Relaxed structures from a DFT study of self-trapped holes (a peroxide at charge +2) in amorphous In-Ga-Zn oxide (In:Ga:Zn = 3:1:2)

They can include metastable forms and reference structures, such as a clean host or a free molecule. Learned potentials proposed many of the starting structures, and made any amorphous part.

A periodic cell (Ga12In36O96Zn24, charge +2), relaxed in r2SCAN:
168
Lattice="13.0442 0 0 0 13.0442 0 0 0 13.0442" pbc="T T T"
O 11.787 9.96 0.097
O 3.328 0.092 0.199
O 8.943 9.53 0.222
O 5.908 1.44 0.283
In 2.233 11.352 0.549
O 8.861 1.699 0.57
O 1.269 7.977 0.74
Ga 12.164 1.388 0.803
O 9.832 4.171 0.807
In 7.552 0.123 0.886
O 0.89 1.726 0.894
In 10.286 11.171 1.062
O 6.386 4.413 1.229
O 11.73 12.717 1.23
O 3.734 5.667 1.297
O 8.056 6.811 1.254
In 10.568 5.958 1.529
Ga 7.97 8.703 1.507
O 6.127 8.983 1.486
O 3.474 2.461 1.553
O 4.208 11.267 1.593
Zn 5.332 7.02 1.712
In 12.864 9.103 1.82
In 4.527 0.557 1.916
Ga 9.508 2.744 1.953
Zn 4.471 4.029 2.11
O 8.647 11.867 2.085
In 2.269 6.935 2.232
O 11.326 2.309 2.281
O 1.15 10.989 2.316
O 11.39 7.652 2.359
O 8.627 6.183 2.478
O 6.392 0.243 2.774
In 1.87 1.885 2.783
O 11.345 10.358 2.808
O 3.914 8.037 2.951
In 4.667 9.952 3.034
In 12.425 12.111 3.112
O 8.518 9.032 3.187
O 8.331 2.907 3.31
In 7.198 4.724 3.337
O 11.427 5.14 3.329
O 0.887 3.607 3.373
Ga 12.087 3.462 3.528
O 0.871 8.061 3.494
O 6.035 6.538 3.557
O 5.493 3.473 3.676
O 0.757 0.44 3.826
O 3.419 0.639 3.817
O 2.812 5.642 3.865
In 7.833 11.55 3.915
Zn 2.252 12.045 3.922
Zn 10.258 9.331 4.08
In 6.793 1.715 4.238
In 12.282 6.875 4.176
O 6.233 10.278 4.338
In 6.998 8.221 4.379
O 3.332 10.517 4.535
Ga 1.735 4.484 4.777
Zn 1.825 9.227 4.758
O 11.368 12.725 4.784
In 4.079 6.95 4.925
O 7.886 0.154 5.177
O 11.965 2.949 5.281
O 11.46 8.418 5.338
O 9.183 10.568 5.308
Zn 4.79 3.934 5.429
O 2.882 3.309 5.585
O 7.546 4.455 5.578
O 0.414 5.549 5.633
In 12.604 1.058 5.732
O 0.929 10.771 5.695
O 5.392 8.315 5.91
O 5.6 2.121 6.015
O 8.056 7.71 6.03
O 2.58 7.971 5.991
In 3.474 1.322 6.077
Zn 8.636 5.843 6.307
In 4.595 10.279 6.29
In 10.325 12.077 6.404
O 4.824 5.598 6.459
O 1.402 0.646 6.556
Zn 12.093 4.384 6.554
Zn 12.634 9.659 6.575
O 3.629 12.194 6.726
O 10.538 5.691 6.767
Zn 1.242 6.926 6.891
Ga 1.745 11.886 6.912
Zn 7.369 12.637 6.94
In 8.218 9.678 7.035
Zn 11.015 7.547 7.123
In 7.134 3.184 7.228
O 6.381 11.019 7.196
O 11.16 0.769 7.379
In 6.214 7.107 7.497
O 12.858 8.037 7.657
O 11.841 11.079 7.656
O 7.89 1.249 7.802
O 9.046 11.498 7.943
Zn 9.91 1.948 8.103
O 9.783 8.651 8.078
Zn 3.939 5.328 8.173
O 7.964 6.144 8.239
O 3.669 1.516 8.259
O 4.027 9.738 8.336
O 8.975 3.602 8.4
O 11.807 3.903 8.415
Ga 10.242 4.936 8.516
O 2.223 6.391 8.456
O 7.124 8.72 8.646
Zn 3.764 12.713 8.643
O 1.582 11.816 8.744
O 6.041 4.016 8.791
Zn 12.6 12.597 8.779
Zn 3.26 8.022 8.876
O 3.09 3.978 9.239
O 4.922 6.908 9.187
In 10.493 10.351 9.178
In 5.826 10.348 9.276
O 0.133 1.256 9.367
Ga 8.663 7.627 9.413
In 1.993 2.08 9.451
O 10.269 6.449 9.602
Zn 0.113 8.091 9.573
In 7.706 0.596 9.75
Zn 7.41 4.942 9.819
In 4.743 2.927 9.998
O 7.273 11.694 9.997
In 1.68 5.295 10.223
O 1.885 8.726 10.191
O 4.302 11.799 10.223
In 12.193 2.801 10.268
O 9.497 1.427 10.394
In 2.458 10.707 10.355
O 11.389 12.021 10.365
O 11.902 9.303 10.451
O 6.072 1.436 10.57
O 12.999 6.407 10.582
O 9.162 9.241 10.567
O 7.705 6.639 10.846
Zn 5.907 7.485 10.811
O 1 3.436 10.878
O 10.796 4.144 10.961
Ga 11.329 5.895 11.038
O 3.304 1.621 11.064
O 6.103 9.407 11.242
Ga 10.469 0.173 11.407
Zn 12.576 10.83 11.523
O 2.846 6.331 11.595
In 7.921 10.62 11.641
In 4.867 0.192 11.743
O 7.587 3.943 11.731
O 1.2 11.595 11.795
O 4.79 3.936 11.929
In 10.566 8.657 12.029
O 11.42 1.624 12.147
In 9.453 3.029 12.057
Zn 2.145 8.09 12.07
O 3.212 9.823 12.379
O 9.308 12.156 12.372
Ga 4.18 5.565 12.526
O 10.754 6.705 12.578
Zn 7.366 5.763 12.696
O 5.594 6.769 12.683
O 6.376 11.821 12.724
Zn 2.434 1.878 12.778
Ga 6.238 3.201 12.875
In 5.154 10.09 12.992

A periodic cell (Ga12In36O96Zn24, charge +2), relaxed in HSE06:
168
Lattice="13.0442 0 0 0 13.0442 0 0 0 13.0442" pbc="T T T"
O 11.764 9.95 0.11
O 3.341 0.077 0.202
O 8.929 9.529 0.222
O 5.907 1.446 0.259
O 8.852 1.696 0.581
In 2.254 11.338 0.557
Ga 12.151 1.377 0.808
O 9.869 4.152 0.808
O 1.294 7.997 0.757
In 7.538 0.13 0.894
O 0.877 1.712 0.9
In 10.27 11.166 1.071
O 6.365 4.409 1.239
O 8.027 6.807 1.248
O 11.704 12.714 1.249
O 3.739 5.684 1.304
In 10.587 5.943 1.521
Ga 7.965 8.698 1.507
O 6.125 8.986 1.475
O 3.462 2.454 1.559
O 4.217 11.257 1.601
Zn 5.347 7.017 1.716
In 12.866 9.095 1.814
In 4.52 0.566 1.91
Ga 9.508 2.74 1.957
Zn 4.466 4.025 2.108
O 8.619 11.853 2.082
In 2.287 6.955 2.244
O 11.323 2.304 2.287
O 11.428 7.624 2.337
O 1.153 10.986 2.302
O 8.623 6.159 2.402
O 6.379 0.289 2.754
In 1.859 1.867 2.778
O 11.349 10.347 2.798
O 3.928 8.039 2.974
In 4.677 9.949 3.037
In 12.429 12.094 3.101
O 8.53 8.983 3.185
O 8.322 2.92 3.302
In 7.194 4.729 3.333
O 11.46 5.14 3.317
O 0.897 3.586 3.381
Ga 12.097 3.458 3.522
O 0.878 8.062 3.491
O 6.063 6.547 3.559
O 5.495 3.487 3.683
O 0.746 0.425 3.808
O 3.405 0.639 3.793
O 2.808 5.655 3.871
In 7.844 11.563 3.924
Zn 2.264 12.043 3.913
Zn 10.26 9.333 4.085
In 6.777 1.736 4.23
In 12.298 6.876 4.16
O 6.257 10.278 4.307
In 7 8.23 4.383
O 3.357 10.518 4.541
Ga 1.74 4.484 4.77
Zn 1.85 9.219 4.764
O 11.397 12.674 4.796
In 4.078 6.954 4.937
O 7.85 0.169 5.154
O 11.969 2.93 5.267
O 11.469 8.399 5.329
O 9.183 10.577 5.308
Zn 4.788 3.939 5.437
O 2.881 3.311 5.587
O 7.542 4.439 5.581
O 0.412 5.536 5.627
In 12.599 1.043 5.713
O 0.952 10.742 5.723
O 5.388 8.33 5.899
O 5.59 2.125 6.014
O 8.044 7.727 6.034
O 2.573 7.946 5.994
In 3.457 1.335 6.096
Zn 8.614 5.843 6.313
In 4.616 10.3 6.291
In 10.369 12.042 6.422
O 1.392 0.626 6.523
Zn 12.077 4.372 6.537
O 4.824 5.614 6.464
Zn 12.654 9.644 6.599
O 3.633 12.209 6.722
O 10.525 5.685 6.763
Zn 1.234 6.909 6.899
Ga 1.757 11.883 6.911
Zn 7.395 12.638 6.927
In 8.23 9.678 7.04
Zn 11.012 7.54 7.113
In 7.122 3.179 7.228
O 6.402 11.019 7.185
O 11.158 0.762 7.353
In 6.205 7.143 7.495
O 12.852 8.022 7.669
O 11.856 11.065 7.681
O 7.886 1.248 7.811
O 9.071 11.477 7.934
Zn 9.894 1.942 8.058
O 9.786 8.647 8.085
Zn 3.94 5.353 8.188
O 7.938 6.16 8.226
O 3.619 1.524 8.262
O 4.061 9.753 8.318
O 8.966 3.602 8.373
O 11.785 3.883 8.405
Ga 10.237 4.925 8.501
O 2.22 6.402 8.473
O 7.129 8.736 8.644
Zn 3.728 12.721 8.65
O 1.603 11.819 8.747
O 6.046 3.991 8.8
Zn 12.618 12.598 8.808
Zn 3.26 8.047 8.867
O 4.924 6.935 9.176
In 10.502 10.338 9.188
O 3.1 3.996 9.261
In 5.839 10.367 9.271
O 0.139 1.274 9.374
Ga 8.658 7.626 9.403
In 1.989 2.11 9.474
O 10.244 6.419 9.603
Zn 0.115 8.095 9.59
In 7.69 0.616 9.756
Zn 7.404 4.951 9.8
In 4.735 2.943 10.016
O 7.282 11.709 9.991
In 1.681 5.315 10.231
O 1.896 8.75 10.195
O 4.291 11.805 10.228
In 12.19 2.811 10.26
O 9.467 1.42 10.426
In 2.458 10.722 10.378
O 11.385 12.02 10.373
O 6.033 1.421 10.535
O 11.893 9.299 10.468
O 12.983 6.397 10.573
O 9.165 9.246 10.571
O 7.696 6.643 10.825
Zn 5.912 7.511 10.808
O 0.983 3.465 10.852
O 10.803 4.13 10.979
Ga 11.316 5.888 11.035
O 3.292 1.634 11.075
O 6.109 9.435 11.238
Ga 10.457 0.17 11.412
Zn 12.556 10.83 11.549
O 2.835 6.327 11.614
In 7.926 10.633 11.633
In 4.859 0.2 11.739
O 7.597 3.94 11.75
O 1.2 11.56 11.821
O 4.797 3.948 11.933
In 10.552 8.658 12.037
In 9.456 3.022 12.069
Zn 2.169 8.102 12.079
O 11.415 1.61 12.152
O 3.239 9.832 12.387
O 9.317 12.139 12.378
Ga 4.179 5.571 12.535
O 10.745 6.708 12.571
Zn 7.361 5.774 12.671
O 5.589 6.769 12.668
O 6.381 11.836 12.717
Zn 2.435 1.866 12.8
Ga 6.24 3.21 12.881
In 5.174 10.109 12.995

A periodic cell (Ga12In36O96Zn24, charge +1, net moment 1 μB), relaxed in r2SCAN:
168
Lattice="13.0442 0 0 0 13.0442 0 0 0 13.0442" pbc="T T T"
O 11.78 9.994 0.096
O 3.347 0.082 0.189
O 8.939 9.67 0.207
O 5.925 1.461 0.263
O 8.879 1.739 0.589
In 2.245 11.336 0.554
O 1.225 7.992 0.722
Ga 12.184 1.424 0.805
In 7.562 0.156 0.892
O 0.912 1.756 0.899
O 9.647 4.271 0.991
O 8.286 6.923 0.968
In 10.288 11.233 1.05
O 6.396 4.444 1.226
O 11.768 12.748 1.206
O 3.721 5.668 1.27
Ga 7.969 8.652 1.387
O 6.113 8.953 1.428
O 3.494 2.466 1.551
O 4.219 11.241 1.589
Zn 5.286 7.042 1.679
In 10.088 6.145 1.832
In 12.8 9.09 1.81
In 4.53 0.547 1.907
Ga 9.496 2.741 2.025
Zn 4.474 4.05 2.127
O 8.723 12.006 2.126
In 2.236 6.936 2.208
O 11.336 2.347 2.267
O 1.175 11.018 2.331
O 11.215 7.784 2.519
O 6.378 0.231 2.756
In 1.891 1.891 2.793
O 11.361 10.418 2.788
O 3.862 8.062 2.896
In 4.738 9.925 3.027
O 8.489 9.107 3.084
In 12.442 12.145 3.103
O 11.532 5.205 3.238
O 8.314 2.83 3.374
O 0.913 3.602 3.393
In 7.222 4.712 3.353
Ga 12.11 3.518 3.492
O 5.939 6.513 3.5
O 0.841 8.072 3.463
O 5.508 3.459 3.666
O 8.759 6.106 3.666
O 0.76 0.467 3.838
O 3.419 0.625 3.802
O 2.781 5.66 3.852
Zn 10.297 9.229 3.949
In 7.891 11.432 3.89
Zn 2.272 12.024 3.887
In 12.291 6.877 4.191
In 6.798 1.646 4.264
In 7.162 8.026 4.302
O 6.291 10.185 4.341
O 3.371 10.506 4.51
Zn 1.845 9.233 4.714
Ga 1.742 4.492 4.798
O 11.362 12.757 4.766
In 4.105 6.954 4.879
O 7.902 0.055 5.165
O 11.939 2.987 5.25
O 9.25 10.487 5.287
Zn 4.828 3.917 5.423
O 11.473 8.421 5.352
O 2.901 3.308 5.576
Zn 8.898 5.78 5.605
In 12.587 1.093 5.717
O 7.505 4.411 5.668
O 0.407 5.526 5.681
O 0.942 10.768 5.676
O 2.585 7.968 5.947
O 5.432 8.279 5.87
O 5.581 2.071 6.011
In 3.469 1.314 6.075
O 8.039 7.609 6.112
In 4.63 10.244 6.252
O 4.829 5.586 6.433
In 10.296 12.102 6.366
Zn 12.618 9.679 6.548
O 1.381 0.659 6.562
Zn 12.036 4.38 6.574
O 10.489 5.702 6.747
O 3.624 12.19 6.704
Zn 1.247 6.955 6.877
Ga 1.74 11.893 6.896
In 8.219 9.658 6.983
Zn 7.382 12.63 6.953
Zn 11.015 7.558 7.113
O 6.386 11.011 7.183
In 7.118 3.168 7.258
O 11.131 0.801 7.36
In 6.285 7.05 7.425
O 11.841 11.115 7.633
O 12.86 8.056 7.652
O 7.904 1.255 7.79
O 9.041 11.487 7.912
O 9.802 8.679 8.07
Zn 9.998 2.075 8.187
Zn 3.964 5.331 8.156
O 3.648 1.51 8.271
O 4.036 9.754 8.31
O 11.544 3.806 8.387
O 8.003 6.145 8.399
O 2.247 6.407 8.427
Ga 10.057 5.036 8.488
O 8.847 3.639 8.579
O 7.142 8.718 8.617
Zn 3.747 12.694 8.623
O 1.59 11.843 8.737
Zn 12.559 12.652 8.736
O 6.001 4.039 8.799
Zn 3.275 8.04 8.828
O 4.947 6.921 9.117
O 3.076 3.986 9.214
In 5.846 10.354 9.245
In 10.502 10.388 9.163
O 0.086 1.298 9.366
In 1.964 2.081 9.446
Ga 8.703 7.722 9.413
O 10.28 6.489 9.642
Zn 0.092 8.123 9.57
In 7.742 0.649 9.749
Zn 7.444 4.822 9.858
In 4.71 2.918 9.981
O 7.266 11.743 9.98
In 1.682 5.325 10.186
O 1.887 8.735 10.166
O 4.305 11.8 10.216
In 12.149 2.85 10.286
In 2.452 10.716 10.348
O 9.531 1.498 10.383
O 11.378 12.061 10.364
O 12.994 6.415 10.526
O 11.883 9.332 10.454
O 6.078 1.46 10.554
O 9.156 9.27 10.57
O 7.671 6.623 10.738
O 0.977 3.472 10.821
Zn 5.872 7.494 10.753
O 3.285 1.623 11.062
O 10.835 4.203 11.096
Ga 11.339 5.962 11.116
O 6.115 9.415 11.211
Ga 10.474 0.236 11.404
Zn 12.564 10.856 11.519
O 2.833 6.345 11.579
In 7.922 10.683 11.626
In 4.883 0.198 11.725
O 7.588 4.004 11.744
O 1.203 11.595 11.802
O 4.778 3.93 11.92
Zn 2.115 8.101 12.054
In 10.537 8.669 12.067
O 11.429 1.674 12.161
In 9.476 3.14 12.179
O 3.209 9.816 12.362
O 9.288 12.244 12.359
Ga 4.163 5.562 12.5
O 5.58 6.762 12.613
O 10.851 6.766 12.678
O 6.374 11.839 12.725
Zn 2.461 1.874 12.795
Zn 7.364 5.805 12.787
Ga 6.231 3.226 12.874
In 5.154 10.094 12.966

A periodic cell (Ga12In36O96Zn24, charge +1, net moment 1 μB), relaxed in HSE06:
168
Lattice="13.0442 0 0 0 13.0442 0 0 0 13.0442" pbc="T T T"
O 11.759 9.989 0.102
O 3.352 0.071 0.193
O 5.918 1.454 0.244
O 8.926 9.669 0.198
O 8.864 1.74 0.599
In 2.266 11.322 0.56
O 1.237 8.002 0.737
Ga 12.162 1.421 0.812
In 7.546 0.159 0.897
O 0.89 1.748 0.9
O 9.654 4.266 1.006
O 8.319 6.925 0.959
In 10.272 11.23 1.052
O 6.389 4.42 1.243
O 11.735 12.752 1.223
O 3.736 5.693 1.275
Ga 7.973 8.642 1.385
O 6.115 8.944 1.417
O 3.479 2.466 1.554
O 4.233 11.231 1.586
Zn 5.287 7.049 1.698
In 12.785 9.069 1.798
In 4.518 0.558 1.9
In 10.085 6.134 1.86
Ga 9.478 2.739 2.037
Zn 4.469 4.049 2.129
O 8.684 11.974 2.11
In 2.248 6.954 2.217
O 11.322 2.356 2.267
O 1.185 11.032 2.322
O 11.224 7.769 2.516
O 6.358 0.274 2.735
In 1.874 1.875 2.783
O 11.365 10.41 2.772
O 3.866 8.069 2.917
In 4.735 9.928 3.026
O 8.492 9.067 3.086
In 12.444 12.13 3.088
O 11.577 5.212 3.227
O 8.291 2.82 3.376
O 0.92 3.579 3.405
In 7.213 4.705 3.386
Ga 12.117 3.519 3.484
O 5.958 6.53 3.515
O 0.841 8.075 3.453
O 5.499 3.477 3.681
O 8.784 6.038 3.657
O 0.738 0.463 3.82
O 3.397 0.626 3.77
O 2.776 5.669 3.853
Zn 10.303 9.215 3.942
In 7.903 11.443 3.899
Zn 2.278 12.023 3.872
In 12.31 6.88 4.183
In 6.768 1.657 4.26
In 7.131 8.067 4.314
O 6.302 10.195 4.306
O 3.39 10.51 4.518
Zn 1.864 9.228 4.718
Ga 1.745 4.491 4.792
O 11.377 12.719 4.769
In 4.102 6.956 4.891
O 7.857 0.066 5.139
O 11.934 2.968 5.232
O 11.482 8.401 5.349
O 9.249 10.497 5.282
Zn 4.821 3.924 5.443
O 2.895 3.312 5.59
Zn 8.882 5.779 5.603
In 12.58 1.081 5.689
O 7.5 4.393 5.682
O 0.407 5.51 5.68
O 0.96 10.745 5.698
O 2.57 7.939 5.937
O 5.416 8.305 5.86
O 5.565 2.071 6.015
In 3.45 1.331 6.104
O 8.021 7.622 6.098
In 4.646 10.277 6.254
O 4.833 5.608 6.44
In 10.346 12.065 6.377
O 1.363 0.644 6.537
Zn 12.018 4.362 6.557
Zn 12.637 9.659 6.565
O 3.621 12.213 6.695
O 10.479 5.688 6.75
Zn 1.246 6.931 6.891
Ga 1.744 11.893 6.894
Zn 7.416 12.636 6.94
In 8.234 9.667 6.979
Zn 11.021 7.542 7.113
O 6.403 11.021 7.169
In 7.109 3.162 7.264
O 11.148 0.785 7.35
In 6.27 7.099 7.425
O 11.859 11.102 7.648
O 12.861 8.042 7.662
O 7.912 1.262 7.801
O 9.068 11.478 7.897
O 9.814 8.688 8.061
Zn 9.986 2.052 8.194
Zn 3.979 5.353 8.181
O 3.601 1.517 8.283
O 4.067 9.773 8.29
O 11.529 3.771 8.381
O 7.972 6.176 8.399
O 2.254 6.419 8.445
Ga 10.072 5.015 8.487
O 8.834 3.653 8.579
O 7.156 8.75 8.596
Zn 3.698 12.697 8.633
O 1.62 11.846 8.737
Zn 12.543 12.686 8.736
O 5.993 4.006 8.804
Zn 3.281 8.065 8.825
O 4.951 6.955 9.107
O 3.085 4.002 9.241
In 5.859 10.37 9.236
In 10.516 10.386 9.167
O 0.094 1.316 9.397
Ga 8.722 7.743 9.388
In 1.96 2.112 9.475
O 10.289 6.477 9.616
Zn 0.101 8.13 9.583
In 7.722 0.659 9.754
Zn 7.456 4.758 9.866
In 4.7 2.922 9.998
O 7.278 11.751 9.97
In 1.694 5.346 10.198
O 1.901 8.758 10.173
O 4.295 11.804 10.223
In 12.15 2.866 10.291
O 9.517 1.481 10.371
In 2.452 10.73 10.369
O 11.377 12.066 10.366
O 6.049 1.445 10.535
O 12.996 6.41 10.516
O 11.879 9.337 10.459
O 7.685 6.63 10.626
O 9.167 9.286 10.562
O 0.964 3.504 10.809
Zn 5.903 7.499 10.752
O 3.276 1.633 11.075
O 10.834 4.202 11.1
Ga 11.339 5.967 11.101
O 6.125 9.433 11.204
Ga 10.461 0.237 11.398
Zn 12.549 10.863 11.534
O 2.839 6.343 11.6
In 7.926 10.692 11.616
In 4.872 0.198 11.723
O 7.605 3.989 11.779
O 1.206 11.559 11.827
O 4.787 3.933 11.928
Zn 2.139 8.109 12.064
In 10.525 8.675 12.064
O 11.406 1.675 12.168
In 9.492 3.147 12.208
O 3.236 9.819 12.375
O 9.294 12.237 12.358
Ga 4.181 5.568 12.506
O 5.612 6.739 12.595
O 10.858 6.782 12.65
O 6.377 11.847 12.713
Zn 2.459 1.868 12.815
Ga 6.231 3.216 12.879
Zn 7.35 5.75 12.877
In 5.177 10.102 12.964
